Relaxed structures from a DFT study of interstitial H in amorphous In-Ga-Zn oxide (In:Ga:Zn = 3:1:2)

They can include metastable forms and reference structures, such as a clean host or a free molecule. Learned potentials proposed many of the starting structures, and made any amorphous part.

A periodic cell (Ga12HIn36O96Zn24, charge +1), relaxed in HSE06:
169
Lattice="13.0442 0 0 0 13.0442 0 0 0 13.0442" pbc="T T T"
O 11.749 9.953 0.093
O 3.359 0.083 0.208
O 8.92 9.658 0.201
O 5.93 1.487 0.256
O 8.879 1.728 0.553
In 2.274 11.326 0.551
O 1.239 8 0.745
Ga 12.187 1.395 0.764
In 7.548 0.169 0.897
O 0.897 1.793 0.925
O 9.692 4.246 0.976
O 8.274 6.913 1.024
In 10.271 11.218 1.036
O 11.766 12.728 1.19
O 6.363 4.429 1.302
O 3.701 5.662 1.311
Ga 7.973 8.649 1.405
O 6.116 8.965 1.447
O 3.479 2.457 1.591
O 4.23 11.239 1.595
Zn 5.338 7.003 1.692
In 10.091 6.125 1.81
In 12.755 9.028 1.781
In 4.54 0.557 1.913
Ga 9.48 2.725 1.988
Zn 4.497 4.033 2.146
O 8.702 11.992 2.106
O 11.334 2.325 2.231
In 2.251 6.951 2.23
O 1.214 11.055 2.326
O 11.187 7.771 2.523
O 6.38 0.277 2.752
In 1.893 1.836 2.804
O 11.367 10.394 2.752
O 3.881 8.039 2.94
In 4.707 9.918 3.025
O 11.751 5.25 3.078
O 8.476 9.097 3.103
In 12.458 12.105 3.058
Ga 12.142 3.544 3.333
In 7.25 4.695 3.344
O 8.362 2.783 3.384
O 6 6.533 3.528
O 0.83 8.075 3.454
O 8.904 5.894 3.634
O 0.878 3.401 3.661
O 5.537 3.454 3.7
O 0.726 0.448 3.832
O 3.405 0.601 3.787
O 2.741 5.653 3.878
In 7.9 11.457 3.89
Zn 2.294 11.997 3.864
Zn 10.286 9.242 3.958
In 12.285 6.903 4.179
In 6.804 1.668 4.28
In 7.058 8.154 4.318
O 6.268 10.241 4.312
O 3.381 10.488 4.538
Zn 1.847 9.217 4.734
O 11.388 12.671 4.74
Ga 1.781 4.478 4.873
In 4.109 6.936 4.901
O 11.671 2.963 5.141
O 7.893 0.067 5.154
H 10.741 2.704 5.222
O 11.488 8.427 5.349
O 9.244 10.521 5.285
Zn 4.885 3.924 5.456
Zn 8.833 5.809 5.592
In 12.615 0.987 5.673
O 2.953 3.327 5.656
O 7.512 4.341 5.672
O 0.393 5.455 5.728
O 0.968 10.746 5.72
O 2.562 7.914 5.928
O 5.414 8.296 5.88
O 5.579 2.048 6.029
O 8.045 7.672 6.023
In 3.49 1.332 6.118
In 4.647 10.258 6.269
O 4.867 5.609 6.442
In 10.293 12.124 6.37
O 1.39 0.645 6.533
Zn 12.616 9.701 6.591
Zn 12.039 4.462 6.662
O 10.486 5.717 6.688
O 3.644 12.204 6.721
Zn 1.249 6.946 6.917
Ga 1.779 11.888 6.9
Zn 7.378 12.635 6.943
In 8.255 9.659 6.991
O 11.002 0.955 7.101
Zn 11.009 7.565 7.111
O 6.405 11.001 7.177
In 7.086 3.173 7.305
In 6.355 7.043 7.409
O 12.86 8.06 7.659
O 11.852 11.177 7.654
O 7.846 1.247 7.806
O 9.065 11.484 7.909
O 9.813 8.686 8.076
Zn 9.963 2.118 8.164
Zn 4.034 5.334 8.205
O 3.6 1.509 8.287
O 8.088 6.141 8.278
O 4.058 9.775 8.322
O 11.427 3.8 8.353
Ga 9.86 5.112 8.397
O 2.278 6.405 8.444
O 8.784 3.619 8.591
O 7.158 8.719 8.595
O 1.616 11.808 8.746
Zn 3.766 12.708 8.65
O 5.949 4.064 8.816
Zn 3.317 8.037 8.838
Zn 12.731 12.539 8.893
O 4.996 6.944 9.108
In 5.877 10.352 9.237
In 10.507 10.386 9.162
O 0.072 1.322 9.263
O 3.091 3.996 9.255
Ga 8.673 7.669 9.418
In 1.958 2.11 9.466
O 10.272 6.468 9.628
Zn 0.104 8.12 9.586
In 7.723 0.664 9.757
Zn 7.385 4.944 9.837
O 7.269 11.756 9.978
In 4.706 2.952 10.054
In 12.115 2.849 10.215
In 1.691 5.337 10.194
O 1.914 8.734 10.178
O 4.304 11.81 10.24
O 9.529 1.472 10.37
O 11.881 9.328 10.447
In 2.499 10.694 10.373
O 11.414 12.044 10.382
O 6.034 1.441 10.521
O 12.993 6.402 10.511
O 9.158 9.301 10.55
O 0.926 3.488 10.746
O 7.682 6.691 10.803
Zn 5.899 7.519 10.78
O 3.262 1.643 11.087
O 10.875 4.175 11.136
Ga 11.33 5.943 11.081
O 6.114 9.453 11.212
Ga 10.478 0.223 11.39
O 2.816 6.321 11.618
In 7.927 10.692 11.616
Zn 12.567 10.816 11.553
In 4.881 0.214 11.739
O 7.589 4.015 11.776
O 1.221 11.546 11.806
O 4.777 3.941 11.974
In 10.501 8.658 12.032
O 11.454 1.639 12.126
Zn 2.14 8.095 12.072
In 9.459 3.154 12.154
O 9.312 12.219 12.346
O 3.244 9.812 12.385
Ga 4.161 5.573 12.546
O 10.833 6.768 12.636
Zn 7.446 5.938 12.659
O 5.557 6.777 12.653
O 6.378 11.859 12.726
Zn 2.477 1.881 12.838
Ga 6.258 3.274 12.915
In 5.186 10.103 12.981

A periodic cell (Ga12HIn36O96Zn24, charge -1), relaxed in r2SCAN:
169
Lattice="13.0442 0 0 0 13.0442 0 0 0 13.0442" pbc="T T T"
O 11.756 9.978 0.049
O 3.354 0.064 0.203
O 8.944 9.651 0.236
O 5.95 1.481 0.329
O 8.928 1.717 0.617
O 1.211 7.877 0.631
In 2.23 11.311 0.556
In 7.606 0.153 0.92
Ga 12.214 1.319 0.903
O 0.941 1.695 0.978
O 9.657 4.231 1.01
O 8.263 6.889 1.017
In 10.359 11.23 1.128
O 6.369 4.451 1.2
O 3.696 5.631 1.256
Ga 7.955 8.627 1.393
O 11.886 12.668 1.418
O 3.489 2.454 1.531
O 6.097 8.962 1.456
O 4.226 11.266 1.606
Zn 5.272 7.044 1.666
In 12.785 9.008 1.725
In 10.104 6.098 1.803
In 4.575 0.56 1.909
Ga 9.554 2.709 2.055
Zn 4.492 4.016 2.099
O 1.087 10.702 2.146
In 2.217 6.874 2.155
O 8.754 11.999 2.153
O 11.376 2.313 2.321
O 11.195 7.726 2.483
O 6.421 0.205 2.794
In 1.951 1.806 2.842
O 11.34 10.337 2.806
O 3.796 8.082 2.907
O 8.441 9.083 3.094
In 4.649 9.95 3.054
In 7.255 4.718 3.222
O 11.635 5.13 3.172
In 12.666 11.886 3.276
O 8.352 2.814 3.386
O 0.797 7.914 3.373
O 5.93 6.533 3.486
O 0.968 3.455 3.571
O 5.568 3.464 3.624
Ga 12.151 3.456 3.57
O 8.839 5.978 3.63
O 2.773 5.67 3.849
O 3.629 0.825 3.863
Zn 10.259 9.145 3.911
In 7.859 11.439 3.878
O 1.007 0.294 4.032
In 12.257 6.803 4.181
In 6.845 1.649 4.281
In 7.03 8.122 4.302
O 6.231 10.235 4.327
Zn 1.787 9.18 4.507
O 3.301 10.512 4.598
Zn 2.682 12.328 4.559
O 11.498 12.785 4.794
Ga 1.806 4.499 4.864
In 4.054 6.989 4.893
O 0.34 10.448 5.022
O 7.978 0.037 5.206
O 9.236 10.466 5.241
O 11.917 2.93 5.319
O 11.331 8.26 5.342
Zn 5.087 4.076 5.39
Zn 8.835 5.778 5.575
H 0.757 11.134 5.611
O 3.111 3.526 5.678
O 7.405 4.43 5.686
O 0.419 5.489 5.722
In 12.715 1.083 5.813
O 2.513 8.044 5.889
O 5.384 8.323 5.892
O 5.699 2.143 6.02
O 8.007 7.633 6.027
In 10.23 12.129 6.246
In 3.624 1.6 6.264
In 4.531 10.237 6.347
O 4.862 5.692 6.45
Zn 12.416 9.588 6.505
Zn 12.04 4.346 6.635
O 3.623 12.405 6.596
O 10.462 5.625 6.697
O 1.495 1.224 6.924
Zn 1.251 6.976 6.87
In 8.232 9.619 6.954
Zn 7.381 12.604 6.998
Zn 10.972 7.456 7.142
O 6.32 11.02 7.211
Ga 1.682 12.311 7.175
In 7.134 3.179 7.325
O 11.07 0.784 7.351
In 6.346 7.009 7.416
O 12.821 8.029 7.635
O 11.768 11.071 7.61
O 7.837 1.223 7.837
O 9.022 11.452 7.827
O 9.776 8.616 8.07
Zn 10.075 2.15 8.19
Zn 3.981 5.321 8.151
O 8.09 6.105 8.316
O 3.945 1.534 8.386
O 11.467 3.786 8.429
Ga 9.883 5.074 8.429
O 2.266 6.439 8.416
O 4.013 9.82 8.406
O 8.825 3.567 8.601
O 7.144 8.705 8.595
Zn 4.052 12.691 8.604
Zn 12.182 12.728 8.674
O 5.96 4.093 8.812
Zn 3.3 8.043 8.895
O 2.062 12.348 8.997
O 3.038 3.93 9.104
O 4.972 6.947 9.128
In 10.444 10.33 9.145
In 5.931 10.358 9.283
In 1.953 1.794 9.359
Ga 8.657 7.637 9.442
O 13.012 1.18 9.455
Zn 0.115 8.101 9.555
O 10.277 6.44 9.658
In 7.751 0.716 9.81
Zn 7.349 4.949 9.881
In 4.667 2.924 9.977
O 7.399 11.765 9.991
In 1.696 5.226 10.125
O 1.885 8.819 10.148
In 12.174 2.82 10.328
O 4.504 11.799 10.272
O 11.873 9.289 10.42
In 2.569 10.793 10.365
O 11.278 12.003 10.362
O 9.558 1.513 10.477
O 13.025 6.361 10.469
O 9.137 9.263 10.562
O 6.133 1.564 10.68
O 1.047 3.344 10.758
O 7.662 6.689 10.839
Zn 5.878 7.523 10.786
O 3.28 1.596 11.071
Ga 11.368 5.935 11.094
O 10.95 4.164 11.243
O 6.161 9.442 11.245
Ga 10.49 0.215 11.463
O 2.83 6.318 11.506
Zn 12.58 10.804 11.464
In 7.966 10.701 11.671
In 4.911 0.24 11.763
O 7.613 4.011 11.754
O 1.202 11.56 11.787
O 4.776 3.944 11.906
Zn 2.12 8.092 11.998
In 10.506 8.652 12.052
In 9.475 3.131 12.192
O 11.493 1.577 12.251
O 3.247 9.819 12.349
O 9.328 12.234 12.449
Ga 4.146 5.571 12.484
O 5.521 6.802 12.649
Zn 7.391 5.893 12.7
O 10.862 6.753 12.65
Zn 2.442 1.849 12.797
Ga 6.248 3.237 12.834
O 6.41 11.861 12.759
In 5.179 10.12 12.987

A periodic cell (Ga12HIn36O96Zn24, charge -1), relaxed in HSE06:
169
Lattice="13.0442 0 0 0 13.0442 0 0 0 13.0442" pbc="T T T"
O 11.736 9.972 0.062
O 3.367 0.046 0.202
O 8.933 9.643 0.228
O 5.949 1.487 0.293
O 8.913 1.718 0.626
O 1.228 7.892 0.646
In 2.251 11.293 0.56
In 7.593 0.157 0.919
Ga 12.194 1.313 0.911
O 0.923 1.67 0.989
O 9.675 4.223 1.014
O 8.28 6.885 1.014
In 10.342 11.223 1.137
O 6.358 4.447 1.22
O 3.709 5.659 1.26
Ga 7.961 8.619 1.396
O 6.103 8.956 1.445
O 11.847 12.671 1.441
O 3.473 2.46 1.527
O 4.231 11.241 1.597
Zn 5.292 7.041 1.67
In 12.787 9.008 1.721
In 10.101 6.085 1.82
In 4.569 0.572 1.885
Ga 9.54 2.71 2.063
Zn 4.48 4.018 2.101
O 1.072 10.712 2.122
O 8.708 11.959 2.135
In 2.235 6.896 2.163
O 11.364 2.317 2.324
O 11.211 7.709 2.467
O 6.405 0.251 2.759
In 1.94 1.79 2.837
O 11.34 10.331 2.8
O 3.801 8.095 2.932
O 8.448 9.04 3.1
In 4.649 9.956 3.057
In 7.245 4.713 3.223
O 11.662 5.131 3.173
In 12.662 11.88 3.267
O 8.323 2.808 3.377
O 0.803 7.918 3.366
O 5.947 6.548 3.494
O 0.978 3.442 3.567
O 5.559 3.477 3.636
Ga 12.162 3.453 3.561
O 8.855 5.915 3.626
O 3.608 0.802 3.792
O 2.776 5.681 3.848
Zn 10.262 9.136 3.908
In 7.865 11.464 3.894
O 0.99 0.288 4.028
In 12.271 6.808 4.16
In 6.799 1.669 4.271
In 7.012 8.149 4.308
O 6.245 10.245 4.294
Zn 1.806 9.177 4.516
O 3.328 10.521 4.616
Zn 2.69 12.344 4.577
Ga 1.809 4.5 4.849
O 11.509 12.751 4.808
In 4.055 6.996 4.901
O 0.348 10.434 5.02
O 7.894 0.063 5.175
O 9.227 10.484 5.246
O 11.929 2.906 5.301
O 11.345 8.245 5.332
Zn 5.09 4.086 5.408
Zn 8.81 5.769 5.575
H 0.75 11.131 5.591
O 3.108 3.536 5.679
O 7.393 4.406 5.699
O 0.42 5.475 5.713
In 12.719 1.066 5.802
O 2.504 8.017 5.883
O 5.379 8.343 5.881
O 5.671 2.151 6.037
O 7.996 7.65 6.016
In 3.599 1.64 6.33
In 4.564 10.264 6.343
In 10.311 12.06 6.284
O 4.87 5.718 6.455
Zn 12.454 9.566 6.512
Zn 12.022 4.33 6.607
O 3.622 12.455 6.595
O 10.454 5.617 6.69
O 1.478 1.243 6.928
Zn 1.247 6.95 6.874
In 8.246 9.621 6.96
Zn 7.43 12.608 6.981
Zn 10.972 7.448 7.13
O 6.343 11.03 7.207
Ga 1.673 12.327 7.172
In 7.123 3.17 7.334
O 11.083 0.761 7.353
In 6.347 7.037 7.412
O 12.821 8.012 7.64
O 11.783 11.038 7.632
O 7.87 1.229 7.846
O 9.049 11.438 7.825
O 9.783 8.614 8.069
Zn 10.036 2.123 8.168
Zn 4.001 5.354 8.175
O 8.081 6.117 8.296
O 3.89 1.548 8.429
O 11.441 3.757 8.405
Ga 9.882 5.061 8.412
O 2.271 6.458 8.426
O 4.046 9.84 8.378
O 8.808 3.576 8.6
O 7.155 8.72 8.589
Zn 4.012 12.696 8.617
Zn 12.179 12.735 8.7
O 5.965 4.071 8.824
Zn 3.307 8.072 8.877
O 2.043 12.32 8.997
O 3.066 3.969 9.137
O 4.983 6.979 9.118
In 10.459 10.309 9.159
In 5.941 10.37 9.277
In 1.939 1.816 9.401
Ga 8.664 7.629 9.426
O 13.016 1.184 9.492
O 10.273 6.419 9.639
Zn 0.125 8.104 9.563
In 7.74 0.712 9.813
Zn 7.37 4.937 9.864
In 4.66 2.936 9.998
O 7.406 11.765 9.99
In 1.708 5.254 10.128
O 1.902 8.836 10.149
In 12.159 2.839 10.294
O 4.492 11.799 10.275
O 11.875 9.287 10.433
In 2.564 10.802 10.384
O 11.271 11.999 10.372
O 9.534 1.498 10.49
O 13.021 6.355 10.46
O 6.098 1.53 10.629
O 9.146 9.262 10.563
O 1.021 3.379 10.698
O 7.672 6.681 10.817
Zn 5.901 7.537 10.782
O 3.264 1.613 11.093
Ga 11.364 5.93 11.08
O 10.943 4.156 11.234
O 6.167 9.459 11.238
Ga 10.479 0.213 11.468
O 2.83 6.314 11.527
Zn 12.566 10.807 11.488
In 7.972 10.704 11.667
In 4.903 0.243 11.754
O 7.628 4.001 11.772
O 1.207 11.528 11.81
O 4.789 3.953 11.915
Zn 2.145 8.1 12.007
In 10.501 8.653 12.055
In 9.486 3.124 12.207
O 11.472 1.572 12.262
O 3.273 9.823 12.352
Ga 4.159 5.577 12.49
O 9.331 12.222 12.454
O 5.54 6.793 12.635
O 10.855 6.757 12.622
Zn 7.415 5.905 12.679
O 6.411 11.868 12.748
Zn 2.447 1.839 12.83
Ga 6.256 3.252 12.848
In 5.198 10.127 12.988

A periodic cell (Ga12HIn36O96Zn24, charge -1), relaxed in r2SCAN:
169
Lattice="13.0442 0 0 0 13.0442 0 0 0 13.0442" pbc="T T T"
O 11.768 9.967 0.12
O 3.277 0.179 0.159
O 8.937 9.65 0.24
O 5.882 1.5 0.285
In 2.213 11.428 0.544
O 8.869 1.699 0.607
O 1.25 8.071 0.719
O 0.88 1.758 0.771
In 7.506 0.165 0.925
Ga 12.156 1.385 0.866
O 9.523 4.278 0.954
O 8.243 6.921 1.057
In 10.294 11.22 1.112
O 6.342 4.484 1.184
O 3.648 5.666 1.251
O 11.774 12.704 1.268
Ga 7.942 8.66 1.415
O 6.097 9.017 1.455
O 3.517 2.538 1.641
O 4.178 11.301 1.623
Zn 5.264 7.087 1.668
In 10.057 6.092 1.847
In 12.754 9.022 1.827
In 4.455 0.644 1.9
Ga 9.483 2.757 2.001
O 8.668 11.97 2.13
O 11.298 2.401 2.224
Zn 4.441 4.125 2.177
In 2.223 6.921 2.192
O 1.234 11.18 2.397
O 11.192 7.716 2.52
O 6.301 0.259 2.747
In 1.833 2 2.659
O 11.411 10.386 2.845
O 3.837 8.08 2.877
O 8.474 9.116 3.111
In 4.652 9.96 3.064
In 12.493 12.174 3.191
O 0.905 3.75 3.345
In 7.219 4.731 3.261
O 11.429 5.069 3.31
O 8.332 2.849 3.378
O 0.794 7.913 3.433
O 5.921 6.538 3.484
O 0.317 1.014 3.596
Ga 12.133 3.391 3.579
O 5.545 3.5 3.63
O 8.739 6.085 3.68
O 3.268 0.629 3.823
O 2.842 5.676 3.843
In 7.902 11.36 3.913
Zn 10.303 9.155 3.968
Zn 2.3 11.969 4.003
In 6.846 1.638 4.232
In 12.234 6.737 4.205
In 7.139 8.03 4.323
O 6.235 10.179 4.347
O 3.272 10.353 4.64
O 11.273 12.803 4.749
Ga 1.791 4.51 4.781
Zn 1.729 9.053 4.805
In 4.129 6.95 4.891
O 7.872 0.002 5.148
H 0.431 9.933 5.244
O 9.254 10.408 5.301
O 12.001 2.921 5.367
Zn 5 4 5.413
O 11.339 8.209 5.37
O 0.942 12.108 5.444
O 3.017 3.415 5.564
Zn 8.876 5.708 5.606
In 12.77 0.987 5.676
O 7.4 4.418 5.694
O 0.445 5.493 5.712
O 5.635 2.1 5.905
O 5.455 8.237 5.917
In 3.599 1.427 5.965
O 2.6 7.877 6.012
O 8.047 7.569 6.101
In 4.59 10.157 6.324
In 10.412 11.964 6.36
O 4.833 5.604 6.486
Zn 12.616 9.474 6.522
Zn 12.1 4.353 6.655
O 10.491 5.588 6.733
O 3.721 12.256 6.739
O 1.57 1.165 6.928
Zn 7.403 12.517 6.932
Zn 1.262 6.859 6.954
In 8.243 9.564 7.016
Ga 1.851 12.278 6.996
Zn 10.969 7.434 7.167
O 6.38 10.902 7.213
In 7.151 3.106 7.289
O 11.38 0.634 7.415
In 6.364 6.912 7.439
O 11.852 10.897 7.59
O 12.832 7.919 7.698
O 7.435 1.114 7.848
O 9.077 11.434 7.873
Zn 10.514 2.172 8.029
O 9.783 8.57 8.13
O 3.991 1.575 8.176
Zn 3.916 5.297 8.168
O 9.043 3.35 8.262
Ga 9.885 4.993 8.444
O 8.09 5.968 8.39
O 4.023 9.729 8.393
O 11.653 3.805 8.505
O 2.252 6.384 8.535
Zn 4.312 12.815 8.538
O 7.146 8.609 8.645
O 1.427 11.863 8.708
O 5.98 4.029 8.805
Zn 12.548 12.636 8.807
Zn 3.311 7.989 8.94
In 2.012 1.909 8.989
O 2.921 3.882 9.122
O 4.984 6.852 9.168
In 10.51 10.298 9.166
In 5.896 10.288 9.277
O 0.145 1.298 9.544
Ga 8.669 7.587 9.486
Zn 0.115 8.058 9.61
O 10.261 6.378 9.675
In 7.719 0.667 9.786
In 4.654 2.882 9.928
Zn 7.208 4.999 9.95
O 7.321 11.714 9.969
O 1.88 8.801 10.169
O 4.367 11.839 10.156
In 1.689 5.234 10.285
In 2.479 10.804 10.252
O 11.357 12.014 10.348
O 9.454 1.474 10.527
In 12.31 2.857 10.513
O 12.993 6.335 10.549
O 11.89 9.268 10.485
O 6.047 1.479 10.622
O 9.154 9.251 10.587
O 3.191 1.516 10.825
Zn 5.874 7.521 10.822
O 7.658 6.693 10.9
Ga 11.323 5.904 11.136
O 1.088 3.47 11.242
O 10.887 4.134 11.229
O 6.11 9.441 11.256
Ga 10.469 0.194 11.425
Zn 12.569 10.799 11.524
O 2.839 6.411 11.557
In 4.804 0.249 11.745
O 7.534 3.986 11.725
In 7.941 10.686 11.65
O 1.19 11.597 11.757
O 4.704 3.95 11.861
In 9.391 3.082 12.138
Zn 2.142 8.189 12.051
In 10.509 8.642 12.091
O 11.454 1.588 12.191
Zn 2.066 1.968 12.333
O 3.219 9.913 12.343
O 9.33 12.182 12.401
Ga 4.135 5.585 12.503
O 10.841 6.741 12.691
O 5.519 6.803 12.679
O 6.364 11.878 12.714
Ga 6.162 3.256 12.841
Zn 7.382 5.858 12.775
In 5.144 10.157 13.003

A periodic cell (Ga12HIn36O96Zn24, charge -1), relaxed in HSE06:
169
Lattice="13.0442 0 0 0 13.0442 0 0 0 13.0442" pbc="T T T"
O 11.742 9.947 0.114
O 3.296 0.17 0.181
O 8.922 9.632 0.231
O 5.882 1.514 0.27
O 8.872 1.679 0.616
In 2.24 11.427 0.562
O 1.246 8.068 0.722
O 0.864 1.752 0.771
In 7.487 0.171 0.937
Ga 12.143 1.372 0.866
O 9.541 4.25 0.96
O 8.257 6.904 1.057
In 10.276 11.205 1.107
O 6.325 4.497 1.187
O 3.654 5.699 1.253
O 11.743 12.697 1.271
Ga 7.945 8.64 1.418
O 6.102 9.005 1.445
O 4.203 11.293 1.626
O 3.498 2.55 1.654
Zn 5.269 7.093 1.674
In 12.707 8.957 1.79
In 4.452 0.678 1.903
In 10.046 6.055 1.868
Ga 9.485 2.734 2.01
O 8.637 11.938 2.115
O 11.3 2.386 2.236
Zn 4.406 4.142 2.203
In 2.233 6.945 2.195
O 1.268 11.234 2.407
O 11.182 7.676 2.513
In 1.819 1.974 2.65
O 6.289 0.309 2.734
O 11.418 10.357 2.813
O 3.835 8.095 2.897
O 8.473 9.073 3.117
In 4.645 9.969 3.071
In 7.206 4.725 3.223
In 12.494 12.145 3.161
O 11.477 5.064 3.299
O 8.314 2.837 3.365
O 0.921 3.703 3.382
O 0.782 7.909 3.41
O 5.934 6.56 3.495
O 0.328 0.967 3.589
Ga 12.141 3.381 3.586
O 5.545 3.524 3.634
O 8.76 5.99 3.666
O 3.272 0.658 3.828
O 2.845 5.679 3.83
In 7.924 11.362 3.921
Zn 10.303 9.135 3.961
Zn 2.3 11.998 4.026
In 6.841 1.647 4.238
In 12.25 6.73 4.197
In 7.09 8.081 4.339
O 6.25 10.189 4.314
O 3.294 10.373 4.655
O 11.302 12.744 4.746
Ga 1.815 4.506 4.783
Zn 1.746 9.059 4.778
In 4.123 6.952 4.896
O 7.854 0.001 5.129
H 0.436 9.936 5.235
O 9.256 10.403 5.298
O 11.995 2.888 5.365
Zn 5.061 4.02 5.437
O 11.351 8.189 5.356
O 0.961 12.108 5.485
O 3.048 3.449 5.595
Zn 8.83 5.683 5.603
In 12.783 0.957 5.654
O 7.368 4.375 5.722
O 0.455 5.479 5.704
O 5.637 2.09 5.904
O 5.433 8.262 5.909
In 3.603 1.462 5.972
O 2.58 7.857 5.984
O 8.02 7.576 6.082
In 4.6 10.184 6.334
In 10.457 11.925 6.365
O 4.842 5.638 6.499
Zn 12.63 9.458 6.523
Zn 12.095 4.351 6.629
O 10.475 5.578 6.716
O 3.737 12.28 6.757
O 1.582 1.188 6.921
Zn 7.44 12.514 6.926
Zn 1.262 6.85 6.957
In 8.256 9.561 7.016
Ga 1.876 12.31 7.019
Zn 10.969 7.422 7.153
O 6.402 10.895 7.202
In 7.151 3.08 7.318
O 11.406 0.615 7.393
In 6.355 6.938 7.439
O 11.857 10.87 7.6
O 12.83 7.907 7.698
O 7.414 1.095 7.873
O 9.102 11.418 7.855
Zn 10.558 2.184 7.968
O 9.784 8.563 8.123
O 3.975 1.599 8.188
O 9.058 3.33 8.233
Zn 3.913 5.318 8.178
Ga 9.883 4.977 8.42
O 8.076 5.967 8.373
O 4.054 9.741 8.382
O 11.653 3.806 8.49
O 2.254 6.402 8.547
O 7.153 8.615 8.635
Zn 4.318 12.843 8.557
O 1.439 11.896 8.728
O 5.983 4.003 8.824
Zn 12.557 12.661 8.824
Zn 3.317 8.011 8.946
In 2.013 1.933 8.977
O 2.91 3.9 9.143
O 4.99 6.871 9.167
In 10.518 10.287 9.163
In 5.909 10.293 9.27
O 0.149 1.349 9.532
Ga 8.67 7.576 9.465
Zn 0.12 8.066 9.612
O 10.246 6.353 9.657
In 7.69 0.663 9.806
In 4.635 2.891 9.943
Zn 7.205 5.003 9.944
O 7.327 11.708 9.965
O 1.89 8.833 10.173
O 4.349 11.85 10.17
In 1.686 5.257 10.295
In 2.47 10.831 10.277
O 11.358 12.025 10.343
In 12.305 2.874 10.523
O 12.979 6.327 10.525
O 11.884 9.273 10.483
O 5.999 1.453 10.598
O 9.398 1.458 10.583
O 9.156 9.257 10.574
O 3.164 1.538 10.835
Zn 5.89 7.54 10.823
O 7.662 6.695 10.884
Ga 11.312 5.895 11.118
O 10.868 4.124 11.227
O 1.056 3.517 11.264
O 6.111 9.462 11.251
Ga 10.458 0.19 11.429
Zn 12.553 10.804 11.537
O 2.833 6.415 11.569
In 7.944 10.685 11.646
O 7.531 3.984 11.738
In 4.779 0.261 11.755
O 1.191 11.565 11.793
O 4.698 3.962 11.866
Zn 2.162 8.209 12.058
In 10.491 8.639 12.073
O 11.455 1.577 12.185
In 9.379 3.074 12.151
Zn 2.028 2.023 12.322
O 3.242 9.921 12.368
O 9.352 12.145 12.394
Ga 4.137 5.598 12.507
O 10.84 6.749 12.659
O 5.524 6.802 12.666
O 6.375 11.89 12.709
Ga 6.151 3.272 12.85
Zn 7.384 5.871 12.761
In 5.166 10.173 13.012
